Relaxed surfaces of CuGaCr4Se8 (F-43m)

Miller indices refer to the conventional cell with roughly a = 10.6 Å. A slab's termination, or an adsorbate's site, needn't be the most stable one. Unless it was free, the lattice is the bulk crystal's, which may come from another functional.

A (100) slab (8 Cr, 2 Cu, 2 Ga and 16 Se atoms, net moment 24 μB), relaxed in r2SCAN with the first 14 atoms held:
28
Lattice="7.4208 0 0 0 7.4208 0 0 0 23.5564" pbc="T T F"
Ga 0 3.71 9.764
Cr 1.915 0 11.033
Cr 5.506 0 11.033
Se 3.71 1.74 10.994
Se 3.71 5.681 10.994
Se 0 1.723 11.169
Se 0 5.698 11.169
Cu 3.71 3.71 12.387
Se 1.723 0 13.606
Se 5.698 0 13.606
Cr 0 1.915 13.741
Cr 0 5.506 13.741
Se 1.74 3.71 13.781
Se 5.681 3.71 13.781
Se 2.112 0 8.321
Se 5.309 0 8.321
Se 1.969 3.71 8.302
Se 5.452 3.71 8.302
Cr 3.71 1.907 8.611
Cr 3.71 5.514 8.611
Cu 0 0 9.133
Ga 3.71 0 15.178
Se 0 2.003 16.247
Cr 1.826 3.71 16.176
Cr 5.595 3.71 16.176
Se 0 5.418 16.247
Se 3.71 2.009 16.522
Se 3.71 5.412 16.522

A (311) slab (16 Cr, 4 Cu, 4 Ga and 32 Se atoms, net moment 48 μB), relaxed in r2SCAN with the first 20 atoms held:
56
Lattice="7.4208 0 0 -3.7104 12.306 0 0 0 27.6925" pbc="T T F"
Cr 3.71 1.047 11.835
Se 1.988 2.837 12.529
Se 5.433 2.837 12.529
Se 0 9.089 12.589
Se 3.71 9.03 12.755
Cu 0 6.712 13.009
Cr -1.795 10.646 13.367
Cr 1.795 10.646 13.367
Cr 3.71 4.511 13.468
Ga 0 2.237 13.8
Se 0 12.236 14.073
Se 3.71 12.146 14.224
Se 1.971 6.118 14.27
Se 5.45 6.118 14.27
Cr 3.71 7.759 15
Se -1.988 9.549 15.693
Se 1.988 9.549 15.693
Se 3.71 3.495 15.753
Se 0 3.436 15.919
Cu 3.71 1.119 16.173
Cr 0 3.665 7.471
Se 1.794 5.102 7.948
Se 5.627 5.102 7.948
Cr 0 6.633 8.88
Se -1.723 8.454 9.248
Se 1.723 8.454 9.248
Se 0 2.333 9.434
Se 3.71 2.325 9.62
Cr 1.857 3.924 10.234
Cr 5.564 3.924 10.234
Cu 0 0.166 10.31
Cr 0 9.938 10.33
Ga 3.71 7.884 10.561
Se 0 5.473 10.997
Se 3.71 5.459 11.053
Se -1.682 11.668 11.058
Se 1.682 11.668 11.058
Cr 1.857 5.052 16.555
Cr 5.564 5.052 16.555
Cr 3.71 11.3 16.614
Ga 0 8.915 17.065
Se 3.71 6.514 17.283
Se 1.724 0.596 17.361
Se 5.697 0.596 17.361
Se 0 6.567 17.501
Cu 3.71 8.763 17.491
Cr 0 2.239 18.188
Se 1.71 3.979 18.898
Se 5.711 3.979 18.898
Se 0 10.166 19.124
Se 3.71 10.309 19.125
Ga 3.71 2.816 19.205
Cr -1.85 11.876 19.55
Cr 1.85 11.876 19.55
Se 0 1.028 20.4
Se 3.71 0.927 20.61

A (111) slab (8 Cr, 2 Cu, 2 Ga and 16 Se atoms, net moment 24.1 μB), relaxed in r2SCAN with the first 11 atoms held:
28
Lattice="7.4208 0 0 -3.7104 6.4266 0 0 0 25.5676" pbc="T T F"
Se 0 4.284 11.47
Se 1.988 1.148 11.557
Se 5.433 1.148 11.557
Se 3.71 4.132 11.557
Ga 0 0 12.368
Cr 3.71 2.142 13.199
Cu 0 4.284 13.883
Se 3.71 0.133 14.688
Se 1.971 3.147 14.688
Se 5.45 3.147 14.688
Se 0 0 14.803
Cr 0 4.284 7.337
Cu 0 0 8.266
Se 0 2.251 8.611
Se -1.761 5.301 8.611
Se 1.761 5.301 8.611
Se 3.71 2.142 8.754
Cr -1.846 3.219 10.084
Cr 1.846 3.219 10.084
Cr 0 6.416 10.084
Cr 1.905 1.1 16.175
Cr 5.516 1.1 16.175
Cr 3.71 4.227 16.175
Ga 0 4.284 17.29
Se 0 1.976 17.645
Se 3.71 2.142 17.559
Se -1.999 5.438 17.645
Se 1.999 5.438 17.645

A (210) slab (20 Cr, 5 Cu, 5 Ga and 40 Se atoms, net moment 60 μB), relaxed in r2SCAN with the first 29 atoms held:
70
Lattice="10.4946 0 0 -5.2473 11.7333 0 0 0 27.4378" pbc="T T F"
Ga 2.624 1.173 11.372
Se -1.218 5.238 11.833
Cr 3.893 11.203 11.94
Se 1.394 11.256 11.922
Cr 1.354 5.299 12.016
Se -4.029 11.021 12.001
Se 3.854 5.317 12.068
Cu 0 9.387 12.546
Se 9.101 1.723 13.023
Cr 6.601 1.741 13.076
Se 6.466 7.752 13.09
Se 1.394 7.517 13.169
Cr 3.893 7.57 13.151
Se 4.029 1.802 13.258
Ga -2.624 5.867 13.719
Se 4.029 9.931 14.18
Se 6.466 3.981 14.347
Se 1.394 4.216 14.269
Cr 3.893 4.163 14.287
Cr -3.893 9.992 14.362
Se -1.394 10.01 14.415
Cu 0 2.347 14.892
Se 6.466 0.712 15.437
Cr 1.354 6.434 15.422
Se 3.854 6.417 15.369
Se 1.394 0.477 15.515
Cr 3.893 0.53 15.498
Se -1.218 6.495 15.604
Ga 2.624 10.56 16.066
Se 4.05 7.553 7.131
Se -1.53 7.651 7.386
Cr 6.406 7.692 7.575
Se -3.724 9.954 8.287
Se 1.194 10.138 8.298
Cr -1.272 9.869 8.612
Ga 2.556 8.172 8.881
Se 3.999 0.546 9.432
Se 8.98 0.78 9.567
Se 1.197 6.295 9.603
Se 6.729 6.511 9.648
Cu 5.125 10.716 9.638
Cr 6.495 0.47 9.721
Cr -1.258 6.655 9.656
Cu 5.553 4.773 10.632
Se 6.7 2.78 10.742
Se 1.232 3.04 10.689
Cr -3.864 8.761 10.764
Se -1.393 8.802 10.768
Cr -1.263 2.844 10.907
Se 4.009 8.843 10.855
Se 4.009 2.877 16.505
Cr -1.26 8.942 16.557
Cr 6.572 2.908 16.669
Se 9.065 2.89 16.653
Se 1.234 8.686 16.734
Se -3.779 8.947 16.681
Cu 5.576 6.943 16.801
Se -1.426 11.108 17.736
Cr -3.941 11.251 17.713
Cr -1.28 5.024 17.769
Se 6.705 5.178 17.794
Se 1.183 5.388 17.804
Se 4.023 11.128 17.984
Ga 2.57 3.486 18.497
Cr 9.132 1.79 18.794
Se 6.636 1.688 18.855
Se 1.152 1.57 19.109
Cr 6.377 3.878 19.799
Se -1.58 3.984 20.024
Se 4.037 4.078 20.274
